Relaxed surfaces of RhFe2BO6 (Pm)

Miller indices refer to the conventional cell with roughly a = 8.7 Å, b = 3.0 Å, c = 8.7 Å, beta = 120.0°. A slab's termination, or an adsorbate's site, needn't be the most stable one. Unless it was free, the lattice is the bulk crystal's, which may come from another functional.

A (010) slab with O2H added as an adsorbate (B12Fe24HO74Rh12, net moment 1 μB), relaxed in r2SCAN+U with the first 40 atoms held:
123
Lattice="8.8831 0 0 0.0735 15.2618 0 0 0 22.1487" pbc="T T F"
O 1.988 1.541 5.858
O 4.912 5.307 5.869
O 6.464 9.17 5.858
O 0.508 12.935 5.867
O 6.516 0.861 5.982
O 7.615 4.439 5.981
B 8.852 5.053 6.02
O 0.086 6.447 5.954
O 2.11 8.491 5.981
O 3.21 12.07 5.979
B 4.447 12.683 6.02
O 4.566 14.077 5.953
Fe 3.062 0.155 6.145
Rh 3.08 5.054 6.081
Fe 7.539 7.786 6.146
Rh 7.558 12.688 6.08
Fe 7.195 2.505 6.177
O 1.121 4.315 6.178
Fe 2.792 10.134 6.175
O 5.598 11.945 6.18
Fe 1.4 2.557 7.294
Fe 5.878 10.189 7.295
Fe 5.959 5.184 7.414
Fe 1.554 12.814 7.414
O 4.235 1.196 7.504
B 4.457 2.564 7.514
O 5.734 3.076 7.54
O 3.352 3.382 7.532
O 6.731 6.904 7.53
Rh 1.345 7.439 7.478
O 8.713 8.827 7.501
B 0.053 10.195 7.511
O 1.329 10.707 7.538
O 7.83 11.013 7.527
O 2.327 14.535 7.528
Rh 5.824 15.071 7.479
O 8.419 2.264 7.57
O 2.774 6.142 7.587
O 4.014 9.896 7.571
O 7.256 13.776 7.589
O 6.621 0.671 9.036
O 1.783 1.612 8.982
O 4.93 5.389 8.987
O 0.206 6.458 9.021
O 2.209 8.297 9.036
O 6.267 9.27 9.005
O 0.549 13.016 8.998
O 4.712 14.091 9.036
O 7.594 4.573 9.116
Rh 3.029 4.879 9.103
B 8.868 5.072 9.119
O 3.219 12.202 9.12
Rh 7.528 12.508 9.092
B 4.495 12.695 9.131
Fe 2.915 0.117 9.166
Fe 7.315 2.447 9.151
O 1.069 4.238 9.243
Fe 7.374 7.758 9.178
Fe 2.938 10.05 9.157
O 5.579 11.865 9.217
O 4.254 1.21 10.426
O 8.728 8.844 10.438
Fe 1.329 2.554 10.493
B 4.477 2.565 10.503
O 5.728 3.106 10.473
Fe 5.996 5.175 10.493
B 0.097 10.189 10.501
O 1.353 10.718 10.469
Fe 1.658 12.763 10.48
O 3.33 3.4 10.592
O 2.81 6.093 10.631
Rh 1.339 7.403 10.555
Fe 5.832 10.191 10.558
O 7.844 11.045 10.58
O 7.257 13.694 10.627
Rh 5.828 15.039 10.555
O 6.818 6.884 10.707
O 2.461 14.489 10.698
O 8.344 2.334 10.755
O 3.967 9.977 10.751
O 4.94 5.357 12.049
O 2.25 8.343 12.014
O 0.591 12.941 12.025
O 6.595 0.727 12.096
O 1.795 1.567 12.077
O 0.165 6.436 12.104
O 6.358 9.223 12.143
O 4.705 14.122 12.144
Rh 3.045 4.876 12.197
B 8.864 5.077 12.221
O 5.624 11.841 12.221
Rh 7.581 12.465 12.166
O 1.088 4.25 12.252
O 7.613 4.512 12.279
Fe 2.857 0.04 12.433
Fe 7.401 2.421 12.44
Fe 3.026 10.049 12.433
O 3.277 12.16 12.39
Fe 7.393 7.673 12.462
B 4.564 12.707 12.646
O 4.272 1.138 13.503
Fe 1.433 2.686 13.486
Fe 6.064 5.045 13.471
Fe 1.718 12.676 13.479
Rh 5.875 14.936 13.492
B 4.44 2.5 13.612
O 5.693 3.094 13.607
O 2.819 6.117 13.636
Rh 1.572 7.466 13.577
O 8.832 8.787 13.577
B 0.102 10.154 13.629
Fe 5.901 10.353 13.575
O 1.354 10.736 13.628
O 7.279 13.696 13.593
O 3.303 3.309 13.71
O 7.859 10.968 13.667
O 6.747 6.648 13.847
O 2.224 14.355 13.816
O 8.591 2.359 13.894
O 4.189 9.826 13.858
O 4.764 13.071 14.209
H 6.561 12.662 14.587
O 5.71 12.169 14.834

A (010) slab with O2H added as an adsorbate (B12Fe24HO74Rh12, net moment 1 μB), relaxed in r2SCAN+U with the first 40 atoms held:
123
Lattice="8.8831 0 0 0.0735 15.2618 0 0 0 22.1487" pbc="T T F"
O 1.988 1.541 5.858
O 4.912 5.307 5.869
O 6.464 9.17 5.858
O 0.508 12.935 5.867
O 6.516 0.861 5.982
O 7.615 4.439 5.981
B 8.852 5.053 6.02
O 0.086 6.447 5.954
O 2.11 8.491 5.981
O 3.21 12.07 5.979
B 4.447 12.683 6.02
O 4.566 14.077 5.953
Fe 3.062 0.155 6.145
Rh 3.08 5.054 6.081
Fe 7.539 7.786 6.146
Rh 7.558 12.688 6.08
Fe 7.195 2.505 6.177
O 1.121 4.315 6.178
Fe 2.792 10.134 6.175
O 5.598 11.945 6.18
Fe 1.4 2.557 7.294
Fe 5.878 10.189 7.295
Fe 5.959 5.184 7.414
Fe 1.554 12.814 7.414
O 4.235 1.196 7.504
B 4.457 2.564 7.514
O 5.734 3.076 7.54
O 3.352 3.382 7.532
O 6.731 6.904 7.53
Rh 1.345 7.439 7.478
O 8.713 8.827 7.501
B 0.053 10.195 7.511
O 1.329 10.707 7.538
O 7.83 11.013 7.527
O 2.327 14.535 7.528
Rh 5.824 15.071 7.479
O 8.419 2.264 7.57
O 2.774 6.142 7.587
O 4.014 9.896 7.571
O 7.256 13.776 7.589
O 6.607 0.676 9.039
O 1.79 1.616 8.986
O 4.935 5.392 8.987
O 0.218 6.458 9.029
O 2.207 8.311 9.034
O 6.275 9.252 8.982
O 0.534 13.027 8.989
O 4.696 14.088 9.022
O 7.603 4.572 9.115
Rh 3.033 4.882 9.105
B 8.878 5.068 9.124
O 3.2 12.203 9.113
Rh 7.514 12.517 9.106
B 4.475 12.7 9.12
Fe 2.921 0.119 9.169
Fe 7.324 2.434 9.155
O 1.078 4.238 9.249
Fe 7.398 7.747 9.166
Fe 2.925 10.067 9.153
O 5.561 11.872 9.248
O 4.243 1.218 10.449
O 8.725 8.858 10.449
Fe 1.346 2.542 10.51
B 4.48 2.57 10.516
O 5.734 3.106 10.48
Fe 6.007 5.165 10.486
B 0.083 10.206 10.523
Fe 5.84 10.175 10.504
O 1.338 10.743 10.492
Fe 1.61 12.801 10.481
O 3.338 3.415 10.605
O 2.83 6.112 10.626
Rh 1.349 7.413 10.556
O 7.826 11.057 10.615
O 7.311 13.747 10.631
Rh 5.823 15.04 10.562
O 6.844 6.873 10.694
O 2.465 14.495 10.706
O 8.362 2.331 10.757
O 3.975 9.989 10.751
O 4.957 5.387 12.044
O 2.26 8.357 12.023
O 0.554 13.013 12.042
O 6.623 0.69 12.071
O 1.836 1.552 12.098
O 0.19 6.433 12.105
O 6.33 9.181 12.092
O 1.114 4.25 12.244
Rh 3.062 4.896 12.197
B 8.887 5.07 12.213
O 5.605 11.879 12.25
Rh 7.543 12.53 12.201
B 4.506 12.713 12.241
O 4.712 14.083 12.165
O 7.635 4.514 12.265
O 3.253 12.163 12.285
Fe 2.938 0.043 12.443
Fe 7.41 2.396 12.439
Fe 7.423 7.657 12.433
Fe 3.024 10.046 12.428
O 4.316 1.176 13.55
Fe 1.461 2.688 13.492
Fe 6.096 5.057 13.452
Fe 5.948 10.304 13.487
Fe 1.696 12.697 13.454
B 4.467 2.54 13.633
O 5.716 3.134 13.591
O 2.826 6.136 13.631
Rh 1.562 7.469 13.58
O 8.823 8.804 13.566
B 0.07 10.171 13.646
O 1.32 10.77 13.619
Rh 5.978 15.064 13.627
O 3.324 3.341 13.714
O 7.806 10.963 13.726
O 7.247 13.69 13.67
O 6.773 6.666 13.834
O 2.35 14.308 13.836
O 8.618 2.383 13.879
O 4.222 9.993 13.884
O 6.664 0.567 15.237
O 5.873 14.832 15.805
H 6.501 14.102 15.96

A (010) slab with O2H added as an adsorbate (B12Fe24HO74Rh12, net moment 3 μB), relaxed in r2SCAN+U with the first 40 atoms held:
123
Lattice="8.8831 0 0 0.0735 15.2618 0 0 0 22.1487" pbc="T T F"
O 1.988 1.541 5.858
O 4.912 5.307 5.869
O 6.464 9.17 5.858
O 0.508 12.935 5.867
O 6.516 0.861 5.982
O 7.615 4.439 5.981
B 8.852 5.053 6.02
O 0.086 6.447 5.954
O 2.11 8.491 5.981
O 3.21 12.07 5.979
B 4.447 12.683 6.02
O 4.566 14.077 5.953
Fe 3.062 0.155 6.145
Rh 3.08 5.054 6.081
Fe 7.539 7.786 6.146
Rh 7.558 12.688 6.08
Fe 7.195 2.505 6.177
O 1.121 4.315 6.178
Fe 2.792 10.134 6.175
O 5.598 11.945 6.18
Fe 1.4 2.557 7.294
Fe 5.878 10.189 7.295
Fe 5.959 5.184 7.414
Fe 1.554 12.814 7.414
O 4.235 1.196 7.504
B 4.457 2.564 7.514
O 5.734 3.076 7.54
O 3.352 3.382 7.532
O 6.731 6.904 7.53
Rh 1.345 7.439 7.478
O 8.713 8.827 7.501
B 0.053 10.195 7.511
O 1.329 10.707 7.538
O 7.83 11.013 7.527
O 2.327 14.535 7.528
Rh 5.824 15.071 7.479
O 8.419 2.264 7.57
O 2.774 6.142 7.587
O 4.014 9.896 7.571
O 7.256 13.776 7.589
O 6.6 0.69 9.032
O 1.786 1.619 8.988
O 4.938 5.352 9
O 0.21 6.46 9.026
O 2.206 8.311 9.035
O 6.273 9.258 8.983
O 0.535 13.028 8.988
O 4.699 14.094 9.029
Fe 7.321 2.446 9.121
O 7.588 4.579 9.103
Rh 3.026 4.878 9.103
B 8.867 5.069 9.112
O 3.203 12.204 9.11
Rh 7.515 12.522 9.108
B 4.477 12.705 9.123
Fe 2.918 0.12 9.17
O 1.067 4.237 9.23
Fe 7.399 7.756 9.164
Fe 2.925 10.069 9.154
O 5.562 11.877 9.252
O 4.25 1.223 10.447
O 8.722 8.861 10.447
Fe 1.327 2.536 10.517
Fe 5.997 5.193 10.513
B 0.082 10.209 10.522
Fe 5.84 10.182 10.508
O 1.339 10.742 10.49
Fe 1.612 12.8 10.481
B 4.479 2.565 10.564
O 5.758 3.086 10.624
O 3.345 3.412 10.606
O 2.82 6.109 10.624
Rh 1.343 7.412 10.553
O 7.826 11.061 10.616
O 7.318 13.76 10.629
Rh 5.833 15.061 10.564
O 8.33 2.349 10.729
O 6.824 6.896 10.693
O 2.473 14.488 10.701
O 3.974 9.989 10.752
O 2.253 8.352 12.028
O 0.56 13.015 12.042
O 6.671 0.723 12.056
O 1.797 1.513 12.074
O 4.924 5.41 12.059
O 0.162 6.418 12.092
O 6.327 9.188 12.099
Fe 7.178 2.523 12.217
O 1.08 4.232 12.198
O 7.589 4.514 12.191
Rh 3.03 4.884 12.195
B 8.858 5.053 12.17
O 5.608 11.892 12.247
Rh 7.547 12.546 12.199
B 4.509 12.726 12.242
O 4.714 14.094 12.166
O 3.257 12.17 12.286
Fe 7.413 7.66 12.441
Fe 3.023 10.044 12.428
Fe 2.921 0.033 12.451
Fe 1.286 2.633 13.447
O 4.292 1.168 13.521
O 5.641 3.14 13.544
Fe 6.071 5.046 13.454
Fe 5.947 10.323 13.488
Fe 1.697 12.692 13.457
O 8.419 2.41 13.637
B 4.387 2.537 13.602
O 2.783 6.114 13.633
Rh 1.535 7.459 13.574
O 8.806 8.807 13.562
B 0.064 10.174 13.643
O 1.318 10.764 13.615
Rh 6.004 15.112 13.603
O 3.227 3.305 13.677
O 7.807 10.975 13.728
O 7.251 13.722 13.661
O 6.778 6.643 13.832
O 4.221 10.001 13.883
O 2.337 14.303 13.851
O 6.698 0.638 15.19
O 5.937 14.902 15.804
H 6.574 14.175 15.929

A (010) slab with O2H added as an adsorbate (B12Fe24HO74Rh12, net moment 1 μB), relaxed in r2SCAN+U with the first 40 atoms held:
123
Lattice="8.8831 0 0 0.0735 15.2618 0 0 0 22.1487" pbc="T T F"
O 1.988 1.541 5.858
O 4.912 5.307 5.869
O 6.464 9.17 5.858
O 0.508 12.935 5.867
O 6.516 0.861 5.982
O 7.615 4.439 5.981
B 8.852 5.053 6.02
O 0.086 6.447 5.954
O 2.11 8.491 5.981
O 3.21 12.07 5.979
B 4.447 12.683 6.02
O 4.566 14.077 5.953
Fe 3.062 0.155 6.145
Rh 3.08 5.054 6.081
Fe 7.539 7.786 6.146
Rh 7.558 12.688 6.08
Fe 7.195 2.505 6.177
O 1.121 4.315 6.178
Fe 2.792 10.134 6.175
O 5.598 11.945 6.18
Fe 1.4 2.557 7.294
Fe 5.878 10.189 7.295
Fe 5.959 5.184 7.414
Fe 1.554 12.814 7.414
O 4.235 1.196 7.504
B 4.457 2.564 7.514
O 5.734 3.076 7.54
O 3.352 3.382 7.532
O 6.731 6.904 7.53
Rh 1.345 7.439 7.478
O 8.713 8.827 7.501
B 0.053 10.195 7.511
O 1.329 10.707 7.538
O 7.83 11.013 7.527
O 2.327 14.535 7.528
Rh 5.824 15.071 7.479
O 8.419 2.264 7.57
O 2.774 6.142 7.587
O 4.014 9.896 7.571
O 7.256 13.776 7.589
O 6.611 0.677 9.042
O 1.79 1.614 8.983
O 4.936 5.391 8.987
O 0.218 6.455 9.027
O 2.207 8.311 9.033
O 6.271 9.25 8.982
O 0.534 13.024 8.991
O 4.7 14.093 9.032
O 7.605 4.568 9.121
Rh 3.034 4.881 9.103
B 8.878 5.067 9.125
O 3.2 12.208 9.114
Rh 7.513 12.515 9.102
B 4.476 12.701 9.12
Fe 2.921 0.114 9.169
Fe 7.325 2.432 9.157
O 1.079 4.236 9.25
Fe 7.396 7.748 9.167
Fe 2.922 10.07 9.151
O 5.56 11.87 9.237
O 8.727 8.851 10.446
O 4.246 1.216 10.454
Fe 1.349 2.541 10.501
B 4.484 2.567 10.518
O 5.739 3.103 10.488
Fe 6.009 5.165 10.482
B 0.082 10.201 10.514
Fe 5.833 10.174 10.507
O 1.336 10.74 10.489
Fe 1.6 12.8 10.493
O 3.342 3.414 10.601
O 2.833 6.113 10.622
Rh 1.349 7.412 10.554
O 7.824 11.047 10.595
O 7.308 13.735 10.633
Rh 5.829 15.038 10.569
O 6.847 6.869 10.695
O 3.968 9.985 10.746
O 2.445 14.502 10.703
O 8.365 2.33 10.766
O 4.963 5.389 12.043
O 2.261 8.354 12.019
O 6.644 0.683 12.09
O 1.85 1.562 12.092
O 0.189 6.435 12.104
O 6.325 9.177 12.094
O 0.539 13.007 12.053
O 4.698 14.065 12.125
O 1.12 4.258 12.239
Rh 3.071 4.901 12.192
B 8.89 5.075 12.218
O 5.585 11.858 12.216
Rh 7.529 12.506 12.194
B 4.491 12.702 12.215
O 7.645 4.508 12.287
O 3.234 12.158 12.279
Fe 2.95 0.039 12.436
Fe 7.417 2.402 12.442
Fe 7.422 7.662 12.435
Fe 3.015 10.051 12.425
O 4.318 1.178 13.542
Fe 1.509 2.72 13.466
Fe 6.094 5.063 13.458
Fe 5.938 10.308 13.488
Fe 1.681 12.701 13.468
B 4.485 2.536 13.627
O 5.735 3.13 13.584
O 2.835 6.14 13.63
Rh 1.569 7.471 13.578
O 8.827 8.794 13.562
B 0.069 10.163 13.64
O 1.316 10.766 13.614
Rh 5.991 15.045 13.637
O 3.351 3.353 13.718
O 7.801 10.946 13.709
O 7.18 13.619 13.683
O 6.773 6.668 13.835
O 2.354 14.311 13.824
O 8.661 2.372 13.901
O 4.212 9.987 13.876
H 8.354 1.229 14.958
O 6.614 0.633 15.159
O 7.963 0.434 15.438

A (010) slab with OH added as an adsorbate (B12Fe24HO73Rh12, net moment 0.8 μB), relaxed in r2SCAN+U with the first 40 atoms held:
122
Lattice="8.8831 0 0 0.0735 15.2618 0 0 0 22.1487" pbc="T T F"
O 1.988 1.541 5.858
O 4.912 5.307 5.869
O 6.464 9.17 5.858
O 0.508 12.935 5.867
O 6.516 0.861 5.982
O 7.615 4.439 5.981
B 8.852 5.053 6.02
O 0.086 6.447 5.954
O 2.11 8.491 5.981
O 3.21 12.07 5.979
B 4.447 12.683 6.02
O 4.566 14.077 5.953
Fe 3.062 0.155 6.145
Rh 3.08 5.054 6.081
Fe 7.539 7.786 6.146
Rh 7.558 12.688 6.08
Fe 7.195 2.505 6.177
O 1.121 4.315 6.178
Fe 2.792 10.134 6.175
O 5.598 11.945 6.18
Fe 1.4 2.557 7.294
Fe 5.878 10.189 7.295
Fe 5.959 5.184 7.414
Fe 1.554 12.814 7.414
O 4.235 1.196 7.504
B 4.457 2.564 7.514
O 5.734 3.076 7.54
O 3.352 3.382 7.532
O 6.731 6.904 7.53
Rh 1.345 7.439 7.478
O 8.713 8.827 7.501
B 0.053 10.195 7.511
O 1.329 10.707 7.538
O 7.83 11.013 7.527
O 2.327 14.535 7.528
Rh 5.824 15.071 7.479
O 8.419 2.264 7.57
O 2.774 6.142 7.587
O 4.014 9.896 7.571
O 7.256 13.776 7.589
O 6.618 0.678 9.033
O 1.797 1.618 8.982
O 4.94 5.384 8.993
O 0.21 6.453 9.013
O 2.209 8.301 9.031
O 6.272 9.276 9.019
O 0.532 13.008 8.998
O 4.701 14.092 9.021
O 7.606 4.565 9.109
Rh 3.038 4.878 9.104
B 8.88 5.067 9.113
O 3.205 12.209 9.09
Rh 7.511 12.496 9.092
B 4.485 12.692 9.095
Fe 2.911 0.113 9.163
Fe 7.337 2.457 9.156
O 1.082 4.234 9.239
Fe 7.376 7.76 9.18
Fe 2.94 10.056 9.151
O 5.564 11.858 9.191
O 8.732 8.846 10.429
O 4.268 1.207 10.45
Fe 1.371 2.546 10.51
B 4.499 2.565 10.515
O 5.751 3.101 10.484
Fe 6.011 5.181 10.501
Rh 1.347 7.4 10.546
B 0.087 10.193 10.504
O 1.34 10.732 10.473
Fe 1.639 12.776 10.493
Rh 5.832 15.04 10.539
O 3.355 3.401 10.596
O 2.813 6.089 10.629
Fe 5.851 10.138 10.624
O 7.826 11.042 10.593
O 7.167 13.645 10.617
O 8.387 2.334 10.741
O 6.844 6.873 10.705
O 3.976 9.974 10.725
O 2.441 14.502 10.691
O 6.674 0.704 12.014
O 2.277 8.329 11.993
O 0.56 13.008 12.037
O 1.868 1.546 12.091
O 4.961 5.373 12.061
O 0.191 6.42 12.093
O 4.7 14.061 12.089
O 1.118 4.236 12.249
Rh 3.066 4.887 12.206
B 8.892 5.062 12.21
O 6.303 9.145 12.19
O 5.61 11.845 12.236
O 3.245 12.167 12.203
Rh 7.548 12.5 12.188
B 4.527 12.679 12.186
O 7.642 4.494 12.26
Fe 2.961 0.021 12.432
Fe 7.436 2.41 12.425
Fe 3.019 10.056 12.4
Fe 7.429 7.662 12.484
Fe 1.727 12.683 13.441
Fe 1.477 2.676 13.485
Fe 6.104 5.04 13.471
O 8.853 8.832 13.495
O 4.356 1.15 13.561
B 4.486 2.519 13.642
O 5.738 3.106 13.613
O 2.815 6.13 13.647
Rh 1.578 7.492 13.562
B 0.087 10.203 13.563
O 1.343 10.784 13.585
O 7.84 11.014 13.555
O 7.314 13.749 13.627
Rh 6.049 15.076 13.574
O 3.342 3.315 13.72
O 4.108 9.984 13.844
Fe 5.958 10.106 13.799
O 2.389 14.294 13.829
O 8.632 2.33 13.869
O 6.821 6.61 13.865
O 6.482 9.485 15.438
H 5.811 8.967 15.892

A (010) slab with O added as an adsorbate (B12Fe24O73Rh12, net moment 2 μB), relaxed in r2SCAN+U with the first 40 atoms held:
121
Lattice="8.8831 0 0 0.0735 15.2618 0 0 0 22.1487" pbc="T T F"
O 1.988 1.541 5.858
O 4.912 5.307 5.869
O 6.464 9.17 5.858
O 0.508 12.935 5.867
O 6.516 0.861 5.982
O 7.615 4.439 5.981
B 8.852 5.053 6.02
O 0.086 6.447 5.954
O 2.11 8.491 5.981
O 3.21 12.07 5.979
B 4.447 12.683 6.02
O 4.566 14.077 5.953
Fe 3.062 0.155 6.145
Rh 3.08 5.054 6.081
Fe 7.539 7.786 6.146
Rh 7.558 12.688 6.08
Fe 7.195 2.505 6.177
O 1.121 4.315 6.178
Fe 2.792 10.134 6.175
O 5.598 11.945 6.18
Fe 1.4 2.557 7.294
Fe 5.878 10.189 7.295
Fe 5.959 5.184 7.414
Fe 1.554 12.814 7.414
O 4.235 1.196 7.504
B 4.457 2.564 7.514
O 5.734 3.076 7.54
O 3.352 3.382 7.532
O 6.731 6.904 7.53
Rh 1.345 7.439 7.478
O 8.713 8.827 7.501
B 0.053 10.195 7.511
O 1.329 10.707 7.538
O 7.83 11.013 7.527
O 2.327 14.535 7.528
Rh 5.824 15.071 7.479
O 8.419 2.264 7.57
O 2.774 6.142 7.587
O 4.014 9.896 7.571
O 7.256 13.776 7.589
O 6.614 0.679 9.033
O 1.798 1.618 8.981
O 4.94 5.382 8.995
O 0.213 6.455 9.018
O 2.208 8.3 9.033
O 6.273 9.27 9.009
O 0.532 13.008 8.996
O 4.699 14.093 9.019
O 7.607 4.566 9.108
Rh 3.038 4.875 9.102
B 8.881 5.067 9.113
Fe 2.937 10.063 9.148
O 3.203 12.209 9.089
Rh 7.51 12.497 9.092
B 4.484 12.693 9.096
Fe 2.91 0.112 9.163
Fe 7.334 2.456 9.154
O 1.082 4.232 9.232
Fe 7.374 7.756 9.184
O 5.563 11.861 9.195
O 8.736 8.844 10.434
O 4.264 1.206 10.452
Fe 1.368 2.542 10.51
B 4.498 2.563 10.515
O 5.749 3.099 10.484
Fe 6.012 5.18 10.509
B 0.087 10.193 10.505
O 1.34 10.732 10.474
Fe 1.632 12.778 10.493
Rh 5.831 15.037 10.539
O 3.353 3.401 10.594
O 2.785 6.07 10.631
Rh 1.348 7.404 10.551
Fe 5.852 10.129 10.613
O 7.825 11.04 10.59
O 7.186 13.657 10.614
O 8.385 2.331 10.738
O 6.838 6.872 10.708
O 3.971 9.972 10.72
O 2.438 14.501 10.69
O 6.673 0.699 12.015
O 2.277 8.326 12.006
O 0.553 13.008 12.036
O 1.862 1.542 12.091
O 4.955 5.373 12.066
O 0.184 6.422 12.092
O 4.696 14.052 12.088
O 1.112 4.234 12.245
O 7.636 4.491 12.249
Rh 3.061 4.88 12.207
B 8.885 5.063 12.205
O 6.3 9.155 12.168
O 3.236 12.163 12.204
Rh 7.542 12.496 12.189
B 4.518 12.673 12.191
O 5.603 11.837 12.253
Fe 2.958 0.017 12.433
Fe 7.43 2.407 12.42
Fe 3.019 10.064 12.392
Fe 7.406 7.672 12.504
Fe 1.713 12.68 13.442
Fe 1.467 2.672 13.486
Fe 6.101 5.032 13.478
O 8.847 8.815 13.517
O 4.349 1.145 13.559
B 4.481 2.514 13.635
O 5.734 3.099 13.606
Rh 1.569 7.48 13.569
B 0.071 10.184 13.576
O 1.326 10.775 13.581
O 7.815 10.988 13.568
O 7.31 13.743 13.626
Rh 6.045 15.071 13.574
O 3.338 3.313 13.708
O 2.795 6.111 13.651
O 4.137 10.035 13.82
Fe 5.938 10.199 13.767
O 2.384 14.288 13.827
O 8.624 2.33 13.868
O 6.837 6.587 13.868
O 6.284 9.422 15.149

A (010) slab with O added as an adsorbate (B12Fe24O73Rh12, net moment 1.4 μB), relaxed in r2SCAN+U with the first 40 atoms held:
121
Lattice="8.8831 0 0 0.0735 15.2618 0 0 0 22.1487" pbc="T T F"
O 1.988 1.541 5.858
O 4.912 5.307 5.869
O 6.464 9.17 5.858
O 0.508 12.935 5.867
O 6.516 0.861 5.982
O 7.615 4.439 5.981
B 8.852 5.053 6.02
O 0.086 6.447 5.954
O 2.11 8.491 5.981
O 3.21 12.07 5.979
B 4.447 12.683 6.02
O 4.566 14.077 5.953
Fe 3.062 0.155 6.145
Rh 3.08 5.054 6.081
Fe 7.539 7.786 6.146
Rh 7.558 12.688 6.08
Fe 7.195 2.505 6.177
O 1.121 4.315 6.178
Fe 2.792 10.134 6.175
O 5.598 11.945 6.18
Fe 1.4 2.557 7.294
Fe 5.878 10.189 7.295
Fe 5.959 5.184 7.414
Fe 1.554 12.814 7.414
O 4.235 1.196 7.504
B 4.457 2.564 7.514
O 5.734 3.076 7.54
O 3.352 3.382 7.532
O 6.731 6.904 7.53
Rh 1.345 7.439 7.478
O 8.713 8.827 7.501
B 0.053 10.195 7.511
O 1.329 10.707 7.538
O 7.83 11.013 7.527
O 2.327 14.535 7.528
Rh 5.824 15.071 7.479
O 8.419 2.264 7.57
O 2.774 6.142 7.587
O 4.014 9.896 7.571
O 7.256 13.776 7.589
O 6.614 0.679 9.033
O 1.798 1.618 8.98
O 4.94 5.38 8.995
O 0.213 6.454 9.017
O 2.209 8.3 9.033
O 6.273 9.272 9.011
O 0.533 13.008 8.996
O 4.7 14.093 9.02
O 7.607 4.566 9.108
Rh 3.038 4.875 9.103
B 8.881 5.067 9.112
Fe 2.938 10.063 9.148
O 3.205 12.209 9.089
Rh 7.511 12.498 9.092
B 4.485 12.693 9.095
Fe 2.912 0.112 9.164
Fe 7.335 2.454 9.155
O 1.083 4.232 9.233
Fe 7.374 7.758 9.182
O 5.565 11.86 9.191
O 8.737 8.844 10.432
O 4.264 1.206 10.451
Fe 1.369 2.54 10.51
B 4.498 2.563 10.515
O 5.75 3.099 10.485
Fe 6.014 5.179 10.508
Rh 1.348 7.403 10.548
B 0.089 10.193 10.504
O 1.342 10.731 10.473
Fe 1.632 12.779 10.494
Rh 5.831 15.037 10.54
O 3.353 3.401 10.594
O 2.784 6.07 10.63
Fe 5.853 10.134 10.616
O 7.828 11.04 10.588
O 7.19 13.659 10.614
O 8.385 2.333 10.74
O 6.839 6.872 10.707
O 3.972 9.97 10.719
O 2.439 14.501 10.69
O 6.672 0.701 12.017
O 2.278 8.327 12.007
O 0.556 13.005 12.038
O 1.863 1.543 12.092
O 4.958 5.371 12.065
O 0.188 6.423 12.088
O 4.694 14.056 12.088
Rh 3.064 4.881 12.209
B 8.888 5.064 12.208
O 6.302 9.158 12.173
O 5.605 11.841 12.232
O 3.239 12.161 12.206
Rh 7.543 12.496 12.185
B 4.52 12.675 12.185
O 1.115 4.237 12.253
O 7.638 4.494 12.252
Fe 2.958 0.018 12.433
Fe 7.429 2.407 12.421
Fe 3.024 10.061 12.391
Fe 7.411 7.672 12.494
Fe 1.716 12.678 13.443
Fe 1.468 2.672 13.487
Fe 6.103 5.037 13.478
O 8.848 8.813 13.516
O 4.349 1.149 13.56
B 4.482 2.517 13.636
O 5.734 3.103 13.608
Rh 1.571 7.477 13.57
B 0.074 10.183 13.576
O 1.33 10.773 13.583
O 7.819 10.986 13.563
O 7.306 13.74 13.625
Rh 6.043 15.07 13.576
O 3.338 3.316 13.708
O 2.809 6.119 13.651
O 4.151 10.02 13.812
Fe 5.949 10.189 13.778
O 2.384 14.288 13.826
O 8.625 2.33 13.868
O 6.836 6.596 13.862
O 6.274 9.529 15.223
